Relaxed structures: P21/m In6S7(001) on P63mc MgTe(10-10)

2 cells of In6S7(001) on 2 of MgTe(10-10), with [010] along [0001]; the film is strained by −0.2% and −4.3% in the plane and +2.3% along its normal. The learned potential PET-MAD placed the film on the substrate, for up to three pairs of terminations. DFT then relaxed up to 6 Å on each side of the interface, with the rest of the substrate held and the rest of the film rigid, and the same atoms of each slab alone.

The interface (48 In, 20 Mg, 56 S and 20 Te atoms), relaxed in r2SCAN+rVV10:
144
Lattice="0 7.4361 0 -9.1088 0 0 0 0 67.2" pbc="T T F"
Te -4.556 4.424 7.002
Te -0.002 4.424 7.002
Mg -9.107 6.939 7.862
Mg -4.553 6.939 7.862
Mg -6.832 3.749 8.425
Mg -2.278 3.749 8.425
Te -6.829 0.881 8.559
Te -2.275 0.881 8.559
Te -6.832 4.636 11.129
Te -2.277 4.636 11.129
Mg -6.833 7.42 11.22
Mg -2.279 7.42 11.22
Te -4.554 0.947 12.474
Te 0 0.947 12.474
Mg -4.554 3.738 12.474
Mg 0 3.738 12.474
Mg -4.554 0.02 15.104
Mg 0 0.02 15.104
Te -4.554 4.665 15.104
Te 0 4.665 15.104
Te -6.832 0.947 16.418
Te -2.277 0.947 16.418
Mg -6.832 3.738 16.418
Mg -2.277 3.738 16.418
Mg -6.832 0.02 19.048
Mg -2.277 0.02 19.048
Te -6.832 4.665 19.048
Te -2.277 4.665 19.048
Te -0.013 0.979 20.321
Mg -4.548 3.707 20.296
Te -4.586 0.935 20.368
Mg -9.092 3.779 20.415
Te -4.288 4.796 22.84
Mg -0.013 0.043 22.928
Mg -4.894 0.098 23.053
Te -8.772 4.709 23.09
Te -2.41 1.018 23.987
Mg -2.012 3.698 24.038
Mg -6.357 3.553 24.177
Te -7.109 0.968 24.467
S -4.843 3.204 26.22
S -4.745 6.611 26.199
In -3.19 1.173 26.773
S -1.494 3.166 27.179
In -3.229 4.989 27.407
S -1.462 6.816 27.484
In -6.055 6.845 28.31
In -6.087 3.066 28.396
In -8.792 3.136 28.995
In -8.685 6.86 29.109
S -4.552 1.244 29.171
S -4.738 4.954 29.46
S -0.36 1.292 30.611
S -0.348 4.975 30.608
In -2.836 6.884 30.829
In -2.891 3.117 30.895
S -6.524 3.11 31.962
S -6.524 6.829 31.962
In -8.016 1.25 32.813
In -8.016 4.968 32.813
S -3.55 1.271 33.063
S -3.55 4.989 33.063
In -5.041 3.139 34.048
In -5.041 6.857 34.048
S -0.451 3.125 34.065
S -0.451 6.843 34.065
S -6.684 1.236 35.157
In -2.087 1.221 35.176
In -2.087 4.939 35.176
S -6.684 4.954 35.157
S -3.578 3.091 36.162
S -3.578 6.809 36.162
In -8.225 3.105 36.406
In -8.225 6.823 36.406
S -0.605 1.247 37.264
S -0.605 4.965 37.264
In -4.063 1.244 38.49
S -6.672 3.108 38.506
In -4.063 4.962 38.49
S -6.672 6.826 38.506
In -7.554 1.252 39.966
In -7.554 4.97 39.966
S -2.399 3.117 40.201
S -2.399 6.835 40.201
In -0.932 1.268 41.149
In -0.932 4.987 41.149
S -5.559 1.251 41.673
S -5.559 4.969 41.673
In -3.86 3.108 42.397
In -3.86 6.826 42.397
S -8.392 3.1 43.145
S -8.392 6.818 43.145
S -2.283 1.259 43.303
S -2.283 4.977 43.303
In -6.814 1.248 44.049
In -6.814 4.966 44.049
S -5.114 3.104 44.775
S -5.114 6.822 44.775
In -0.638 3.091 45.291
In -0.638 6.809 45.291
S -8.279 1.242 46.243
S -8.279 4.96 46.243
In -3.122 3.102 46.482
In -3.122 6.82 46.482
S -4.008 1.248 47.941
S -4.008 4.966 47.941
In -6.621 3.115 47.956
In -6.621 6.833 47.956
S -0.959 3.11 49.186
S -0.959 6.829 49.186
In -2.451 1.25 50.038
In -2.451 4.968 50.038
S -7.093 1.271 50.288
S -7.093 4.989 50.288
In -8.585 3.139 51.273
S -3.995 3.125 51.289
S -3.995 6.843 51.289
In -8.585 6.857 51.273
In -5.631 1.221 52.401
S -1.119 1.236 52.382
In -5.631 4.939 52.401
S -1.119 4.954 52.382
S -7.122 3.091 53.387
S -7.122 6.809 53.387
In -2.66 3.105 53.631
In -2.66 6.823 53.631
S -4.148 1.247 54.489
S -4.148 4.965 54.489
In -7.84 1.225 55.532
In -7.84 4.943 55.532
S -1.229 3.098 55.867
S -1.229 6.816 55.867
S -6.031 3.096 57.093
S -6.031 6.815 57.093
In -1.998 1.24 57.394
In -1.998 4.958 57.394
In -4.659 1.238 58.156
In -4.659 4.956 58.156
S -0.134 1.241 59.087
S -0.134 4.96 59.087
In -7.477 3.1 59.236
In -7.477 6.818 59.236
S -5.996 1.241 60.287
S -5.996 4.959 60.287

The strained slab of P21/m In6S7(001) alone (48 In and 56 S atoms), relaxed in r2SCAN+rVV10:
104
Lattice="0 7.4361 0 -9.1088 0 0 0 0 48" pbc="T T F"
S -4.832 3.148 6.902
S -4.832 6.866 6.902
In -3.371 1.289 7.964
In -3.372 5.007 7.964
S -1.615 3.148 8.164
S -1.615 6.866 8.164
In -6.172 3.148 9.033
In -6.172 6.866 9.033
In -8.834 3.146 9.828
In -8.834 6.864 9.828
S -4.817 1.289 10.114
S -4.817 5.007 10.114
S -0.457 1.287 11.383
S -0.457 5.005 11.383
In -2.977 3.157 11.64
In -2.977 6.875 11.639
S -6.651 3.135 12.736
S -6.651 6.853 12.736
In -8.143 1.275 13.588
In -8.143 4.993 13.588
S -3.677 1.295 13.838
S -3.677 5.013 13.838
S -0.578 3.149 14.839
In -5.168 3.164 14.823
In -5.168 6.882 14.823
S -0.578 6.867 14.839
S -6.811 1.26 15.932
S -6.811 4.978 15.932
In -2.214 1.246 15.951
In -2.214 4.964 15.951
S -3.705 3.116 16.937
S -3.705 6.834 16.937
In -8.352 3.129 17.181
In -8.352 6.847 17.181
S -0.732 1.271 18.039
S -0.732 4.989 18.039
In -4.19 1.269 19.264
S -6.799 3.132 19.281
In -4.19 4.987 19.264
S -6.799 6.851 19.281
In -7.681 1.276 20.741
In -7.681 4.995 20.741
S -2.526 3.142 20.976
S -2.526 6.86 20.976
In -1.059 1.293 21.924
In -1.059 5.011 21.924
S -5.686 1.276 22.448
S -5.686 4.994 22.448
In -3.987 3.133 23.172
In -3.987 6.851 23.172
S -8.518 3.124 23.92
S -8.518 6.842 23.92
S -2.41 1.284 24.078
S -2.41 5.002 24.078
In -6.941 1.273 24.824
In -6.941 4.991 24.824
S -5.241 3.128 25.55
S -5.241 6.846 25.55
In -0.765 3.115 26.066
In -0.765 6.833 26.066
S -8.406 1.266 27.018
S -8.406 4.984 27.018
In -3.249 3.126 27.257
In -3.249 6.844 27.257
S -4.135 1.272 28.716
In -6.748 3.139 28.731
S -4.135 4.99 28.716
In -6.748 6.857 28.731
S -1.086 3.135 29.961
S -1.086 6.853 29.961
In -2.578 1.275 30.812
In -2.578 4.993 30.812
S -7.22 1.295 31.063
S -7.22 5.013 31.063
In -8.711 3.164 32.048
In -8.711 6.882 32.048
S -4.122 3.149 32.064
S -4.122 6.867 32.064
In -5.758 1.246 33.176
S -1.246 1.26 33.157
In -5.758 4.964 33.176
S -1.246 4.978 33.157
S -7.249 3.116 34.162
S -7.249 6.834 34.162
In -2.787 3.129 34.406
In -2.787 6.847 34.406
S -4.275 1.271 35.264
S -4.275 4.989 35.264
In -7.967 1.249 36.307
In -7.967 4.967 36.307
S -1.356 3.123 36.642
S -1.356 6.841 36.642
S -6.158 3.121 37.868
S -6.158 6.839 37.868
In -2.125 1.264 38.169
In -2.125 4.982 38.169
In -4.786 1.262 38.931
In -4.786 4.98 38.931
S -0.261 1.266 39.862
S -0.261 4.984 39.862
In -7.604 3.125 40.011
In -7.604 6.843 40.011
S -6.123 1.266 41.062
S -6.123 4.984 41.062
